Relaxed point defects in Dy4IrAl (F-43m)

Each is one defect in a periodic cell, named by the atoms that it adds and removes. Nearby atoms may have rearranged, and its site needn't be the most stable one. Unless it was free, the lattice is the bulk crystal's, which may come from another functional.

One Dy vacancy (Al8Dy31Ir8), relaxed in r2SCAN:
47
Lattice="6.7184 0 6.7184 0 -6.7184 -6.7184 26.8737 0 0" pbc="T T T"
Dy 14.78 -5.352 -5.336
Ir 11.949 -5.261 -5.241
Al 4.436 -4.354 -4.35
Dy 6.727 -6.712 -4.194
Dy 23.509 -5.953 -3.381
Dy 12.691 -3.361 -3.357
Dy 26.193 -3.362 -3.356
Dy 10.112 -5.994 -3.298
Dy 20.89 -3.385 -3.333
Dy 26.893 -6.716 -2.582
Al 4.436 -2.368 -2.365
Al 2.353 -4.381 -2.338
Al 15.743 -4.407 -2.311
Ir 8.088 -5.189 -1.529
Ir 11.949 -1.477 -1.458
Ir 21.637 -5.277 -1.441
Dy 14.78 -1.383 -1.366
Dy 5.329 -5.369 -1.349
Dy 18.798 -5.371 -1.348
Dy 23.509 -3.337 -0.765
Dy 10.112 -3.42 -0.725
Dy 24.315 -6.704 -0.014
Dy 29.338 -6.694 -0.025
Dy 13.393 -4.263 0.016
Dy 26.893 -4.136 -0.002
Dy 6.727 -2.525 -0.006
Dy 20.137 -2.525 -0.001
Dy 9.261 -0.023 0.023
Dy 16.781 -3.368 0.746
Dy 30.278 -3.302 0.734
Dy 8.148 -5.414 1.288
Dy 25.47 -1.331 1.331
Dy 12.095 -1.366 1.366
Ir 14.927 -1.436 1.436
Ir 32.169 -5.227 1.471
Ir 28.233 -1.53 1.53
Al 24.55 -4.392 2.326
Al 9.059 -2.34 2.34
Al 22.476 -2.314 2.314
Dy 20.137 0.001 2.525
Dy 14.189 -3.332 3.332
Dy 30.278 -0.734 3.302
Dy 16.781 -0.746 3.368
Dy 13.393 -0.016 4.263
Al 24.55 -2.326 4.392
Ir 32.169 -1.471 5.227
Dy 8.148 -1.288 5.414

One Ir vacancy (Al8Dy32Ir7), relaxed in r2SCAN:
47
Lattice="6.7184 0 6.7184 0 -6.7184 -6.7184 26.8737 0 0" pbc="T T T"
Dy 9.168 -6.67 -6.635
Dy 1.377 -5.341 -5.335
Al 17.827 -4.413 -4.395
Dy 20.222 -6.652 -4.284
Dy 26.115 -3.359 -3.356
Dy 23.525 -5.971 -3.35
Dy 10.091 -5.915 -3.343
Dy 7.522 -3.346 -3.343
Dy 13.448 -6.707 -2.534
Dy 26.879 -6.713 -2.534
Al 2.342 -4.376 -2.321
Al 15.746 -4.409 -2.312
Al 17.818 -2.337 -2.307
Ir 21.562 -5.312 -1.494
Ir 25.417 -1.457 -1.455
Dy 18.77 -5.38 -1.373
Dy 5.375 -5.345 -1.35
Ir 8.21 -5.227 -1.401
Dy 14.775 -1.385 -1.373
Dy 10.083 -3.353 -0.786
Dy 23.508 -3.366 -0.763
Dy 10.901 -6.701 0.007
Dy 29.433 -6.715 -0.024
Dy 26.877 -4.159 -0.024
Dy 6.735 -2.536 0.007
Dy 20.153 -2.536 0.003
Dy 17.619 -0.002 0.003
Dy 13.485 -4.269 0.083
Dy 30.23 -3.362 0.765
Dy 16.821 -3.334 0.782
Dy 21.505 -5.369 1.341
Ir 18.706 -5.281 1.435
Dy 12.067 -1.37 1.365
Ir 14.874 -1.449 1.435
Dy 25.519 -1.355 1.361
Ir 32.144 -5.254 1.462
Ir 28.338 -1.448 1.462
Al 11.137 -4.373 2.325
Al 9.064 -2.3 2.325
Al 22.461 -2.329 2.324
Dy 6.707 -0.012 2.576
Dy 19.374 -3.375 3.338
Dy 16.78 -0.781 3.338
Dy 27.621 -3.348 3.369
Dy 30.233 -0.759 3.362
Al 11.14 -2.297 4.391
Dy 8.092 -1.344 5.368

One Al vacancy (Al7Dy32Ir8), relaxed in r2SCAN:
47
Lattice="6.7184 0 6.7184 0 -6.7184 -6.7184 26.8737 0 0" pbc="T T T"
Dy 17.63 -6.711 -6.706
Dy 1.338 -5.381 -5.358
Ir 12 -5.264 -5.222
Al 4.377 -4.442 -4.441
Al 17.842 -4.394 -4.389
Dy 20.169 -6.705 -4.17
Dy 23.512 -5.969 -3.36
Dy 10.065 -5.887 -3.372
Dy 20.905 -3.362 -3.36
Dy 26.114 -3.372 -3.368
Dy 13.497 -6.659 -2.549
Al 2.285 -4.434 -2.357
Al 15.761 -4.395 -2.301
Al 17.831 -2.324 -2.315
Ir 8.181 -5.256 -1.45
Ir 21.611 -5.263 -1.461
Dy 5.363 -5.391 -1.383
Ir 11.981 -1.456 -1.426
Dy 18.797 -5.363 -1.328
Dy 14.792 -1.359 -1.328
Dy 23.511 -3.362 -0.764
Dy 10.081 -3.356 -0.737
Dy 10.873 -6.698 0.018
Dy 29.406 -6.696 -0.025
Dy 13.408 -4.194 0.032
Dy 26.896 -4.186 -0.025
Dy 6.738 -2.564 0.018
Dy 20.163 -2.525 0.013
Dy 9.243 -0.029 0.032
Dy 16.794 -3.362 0.764
Dy 30.211 -3.382 0.816
Dy 25.514 -1.359 1.344
Dy 21.536 -5.337 1.359
Ir 32.121 -5.251 1.426
Ir 28.341 -1.471 1.426
Dy 12.082 -1.355 1.359
Ir 14.891 -1.436 1.496
Al 8.994 -2.342 2.278
Al 22.479 -2.314 2.329
Dy 6.705 -0.013 2.506
Dy 14.269 -3.372 3.346
Dy 19.404 -3.342 3.371
Dy 16.813 -0.752 3.371
Dy 30.22 -0.76 3.351
Dy 26.856 -0.018 4.188
Ir 32.133 -1.459 5.245
Dy 8.046 -1.355 5.335
